Relaxed structures: P4/mmm CoPt(001) on Fm-3m TiC(100)

5 cells of CoPt(001) on 4 of TiC(100), with [2-10] along [011]; the film is strained by +2.4% and +2.4% in the plane and −2.6% along its normal. The learned potential PET-MAD placed the film on the substrate, for up to three pairs of terminations. DFT then relaxed up to 6 Å on each side of the interface, with the rest of the substrate held and the rest of the film rigid, and the same atoms of each slab alone.

The interface (24 C, 20 Co, 20 Pt and 24 Ti atoms), relaxed in r2SCAN+rVV10:
88
Lattice="6.1178 0 0 0 6.1178 0 0 0 38.4" pbc="T T F"
C 3.058 0 6.537
C 6.117 0 6.537
C 3.058 3.059 6.537
C 6.117 3.059 6.537
Ti 1.528 1.53 6.637
Ti 4.587 1.53 6.637
Ti 1.528 4.589 6.637
Ti 4.587 4.589 6.637
Ti 3.058 0.002 8.726
Ti 6.117 0.002 8.726
C 1.528 1.529 8.71
C 4.587 1.529 8.71
Ti 3.058 3.061 8.726
Ti 6.117 3.061 8.726
C 1.528 4.588 8.71
C 4.587 4.588 8.71
Ti 1.528 1.532 10.871
Ti 4.587 1.532 10.871
C 0 3.058 10.863
C 3.059 3.058 10.863
Ti 1.528 4.591 10.871
Ti 4.587 4.591 10.871
C 0 6.117 10.863
C 3.059 6.117 10.863
Ti 3.063 0.005 13.013
Ti 6.113 0.005 13.013
C 1.529 1.531 13.038
C 4.588 1.531 13.028
Ti 3.063 3.055 13.013
Ti 6.113 3.055 13.013
C 1.529 4.59 13.043
C 4.588 4.59 13.038
Ti 1.53 4.59 15.101
Ti 1.53 1.531 15.154
Ti 4.589 1.531 15.152
C 0.007 3.072 15.195
C 3.048 3.068 15.194
Ti 4.589 4.59 15.154
C 0.012 6.111 15.195
C 3.051 6.107 15.193
Ti 3.122 0.014 17.254
Ti 6.107 0.064 17.256
C 4.589 1.531 17.319
Ti 3.072 2.998 17.254
Ti 6.055 3.049 17.256
C 1.53 1.531 17.515
C 4.59 4.59 17.516
C 1.531 4.589 17.904
Co 1.705 0.25 19.233
Co 1.371 2.808 19.224
Co 3.311 4.428 19.231
Co 5.869 4.758 19.234
Co 4.57 1.531 19.322
Pt 0.272 0.925 21.137
Pt 5.186 3.342 21.147
Pt 2.769 2.132 21.154
Pt 1.524 4.587 21.194
Pt 3.977 5.837 21.16
Co 2.125 0.347 22.921
Co 0.906 2.704 22.919
Co 3.417 3.961 22.923
Co 5.771 5.22 22.923
Co 4.579 1.541 22.961
Pt 0.303 0.919 24.743
Pt 2.75 2.143 24.743
Pt 5.197 3.366 24.743
Pt 1.527 4.59 24.743
Pt 3.974 5.813 24.743
Co 2.138 0.307 26.549
Co 4.586 1.531 26.549
Co 0.915 2.754 26.549
Co 3.362 3.978 26.549
Co 5.809 5.201 26.549
Pt 0.303 0.919 28.356
Pt 2.75 2.143 28.356
Pt 5.197 3.366 28.356
Pt 1.527 4.59 28.356
Pt 3.974 5.813 28.356
Co 2.138 0.307 30.163
Co 4.586 1.531 30.163
Co 0.915 2.754 30.163
Co 3.362 3.978 30.163
Co 5.809 5.201 30.163
Pt 0.303 0.919 31.969
Pt 2.75 2.143 31.969
Pt 5.197 3.366 31.969
Pt 1.527 4.59 31.969
Pt 3.974 5.813 31.969

The strained slab of P4/mmm CoPt(001) alone (20 Co and 20 Pt atoms), relaxed in r2SCAN+rVV10:
40
Lattice="6.1178 0 0 0 6.1178 0 0 0 25.92" pbc="T T F"
Co 2.14 0.309 6.69
Co 4.587 1.533 6.69
Co 0.917 2.756 6.69
Co 3.364 3.98 6.69
Co 5.811 5.204 6.69
Pt 0.305 0.921 8.454
Pt 2.752 2.145 8.454
Pt 5.199 3.368 8.454
Pt 1.528 4.592 8.454
Pt 3.976 5.815 8.454
Co 2.14 0.309 10.245
Co 4.587 1.533 10.245
Co 0.917 2.756 10.245
Co 3.364 3.98 10.245
Co 5.811 5.204 10.245
Pt 0.305 0.921 12.057
Pt 2.752 2.145 12.057
Pt 5.199 3.368 12.057
Pt 1.528 4.592 12.057
Pt 3.976 5.815 12.057
Co 2.14 0.309 13.863
Co 4.587 1.533 13.863
Co 0.917 2.756 13.863
Co 3.364 3.98 13.863
Co 5.811 5.204 13.863
Pt 0.305 0.921 15.67
Pt 2.752 2.145 15.67
Pt 5.199 3.368 15.67
Pt 1.528 4.592 15.67
Pt 3.976 5.815 15.67
Co 2.14 0.309 17.477
Co 4.587 1.533 17.477
Co 0.917 2.756 17.477
Co 3.364 3.98 17.477
Co 5.811 5.204 17.477
Pt 0.305 0.921 19.283
Pt 2.752 2.145 19.283
Pt 5.199 3.368 19.283
Pt 1.528 4.592 19.283
Pt 3.976 5.815 19.283

The interface (24 C, 20 Co, 20 Pt and 24 Ti atoms), relaxed in r2SCAN+rVV10:
88
Lattice="6.1178 0 0 0 6.1178 0 0 0 40.32" pbc="T T F"
C 3.058 0 7.366
C 6.117 0 7.366
C 3.058 3.059 7.366
C 6.117 3.059 7.366
Ti 1.528 1.53 7.466
Ti 4.587 1.53 7.466
Ti 1.528 4.589 7.466
Ti 4.587 4.589 7.466
C 1.528 1.529 9.539
C 4.587 1.529 9.539
C 1.528 4.588 9.539
C 4.587 4.588 9.539
Ti 3.058 0.002 9.556
Ti 6.117 0.002 9.556
Ti 3.058 3.061 9.556
Ti 6.117 3.061 9.556
Ti 1.528 1.532 11.7
Ti 4.587 1.532 11.7
C 0 3.058 11.692
C 3.059 3.058 11.692
Ti 1.528 4.591 11.7
Ti 4.587 4.591 11.7
C 0 6.117 11.692
C 3.059 6.117 11.692
Ti -0.001 0 13.847
Ti 3.058 3.059 13.847
Ti 3.058 0 13.856
C 1.527 1.528 13.864
C 4.586 1.532 13.864
Ti -0.001 3.059 13.855
C 1.531 4.587 13.864
C 4.59 4.591 13.864
C 0 0 16.005
C 3.059 0 16.019
Ti 1.52 1.523 15.996
Ti 4.581 1.538 15.996
C 0 3.059 16.034
C 3.059 3.059 16.005
Ti 1.536 4.579 15.996
Ti 4.597 4.595 15.996
Ti 0 0 18.058
Ti 3.059 0 18.116
Ti 3.059 3.059 18.058
C 1.5 1.498 18.211
C 4.557 1.558 18.211
Ti 0 3.059 18.168
C 1.56 4.559 18.211
C 4.617 4.619 18.211
Pt 1.266 0.743 20.273
Pt 3.802 1.793 20.273
Pt 2.316 4.325 20.273
Pt 4.851 5.375 20.273
Pt 0 3.059 20.832
Co 3.059 0 22.119
Co 5.459 1.004 22.131
Co 2.055 2.4 22.131
Co 4.063 3.718 22.131
Co 0.659 5.114 22.131
Pt 0 3.059 23.805
Pt 1.226 0.646 23.982
Pt 3.705 1.833 23.982
Pt 2.413 4.285 23.982
Pt 4.892 5.472 23.982
Co 3.059 0 25.749
Co 5.506 1.224 25.749
Co 1.835 2.447 25.749
Co 4.282 3.671 25.749
Co 0.612 4.895 25.749
Pt 1.223 0.612 27.556
Pt 3.67 1.836 27.556
Pt 0 3.059 27.556
Pt 2.447 4.283 27.556
Pt 4.894 5.506 27.556
Co 3.059 0 29.362
Co 5.506 1.224 29.362
Co 1.835 2.447 29.362
Co 4.282 3.671 29.362
Co 0.612 4.895 29.362
Pt 1.223 0.612 31.169
Pt 3.67 1.836 31.169
Pt 0 3.059 31.169
Pt 2.447 4.283 31.169
Pt 4.894 5.506 31.169
Co 3.059 0 32.976
Co 5.506 1.224 32.976
Co 1.835 2.447 32.976
Co 4.282 3.671 32.976
Co 0.612 4.895 32.976

The strained slab of P4/mmm CoPt(001) alone (20 Co and 20 Pt atoms), relaxed in r2SCAN+rVV10:
40
Lattice="6.1178 0 0 0 6.1178 0 0 0 25.92" pbc="T T F"
Pt 1.225 0.613 6.699
Pt 3.672 1.837 6.699
Pt 0.001 3.06 6.699
Pt 2.449 4.284 6.699
Pt 4.896 5.507 6.699
Co 3.06 0.001 8.395
Co 5.507 1.225 8.395
Co 1.837 2.448 8.395
Co 4.284 3.672 8.395
Co 0.613 4.895 8.395
Pt 1.225 0.613 10.289
Pt 3.672 1.836 10.289
Pt 0.001 3.06 10.289
Pt 2.449 4.283 10.289
Pt 4.896 5.507 10.289
Co 3.06 0.001 12.057
Co 5.507 1.224 12.057
Co 1.837 2.448 12.057
Co 4.284 3.672 12.057
Co 0.613 4.895 12.057
Pt 1.225 0.613 13.863
Pt 3.672 1.836 13.863
Pt 0.001 3.06 13.863
Pt 2.448 4.283 13.863
Pt 4.896 5.507 13.863
Co 3.06 0.001 15.67
Co 5.507 1.224 15.67
Co 1.837 2.448 15.67
Co 4.284 3.672 15.67
Co 0.613 4.895 15.67
Pt 1.225 0.613 17.477
Pt 3.672 1.836 17.477
Pt 0.001 3.06 17.477
Pt 2.448 4.283 17.477
Pt 4.896 5.507 17.477
Co 3.06 0.001 19.283
Co 5.507 1.224 19.283
Co 1.837 2.448 19.283
Co 4.284 3.672 19.283
Co 0.613 4.895 19.283
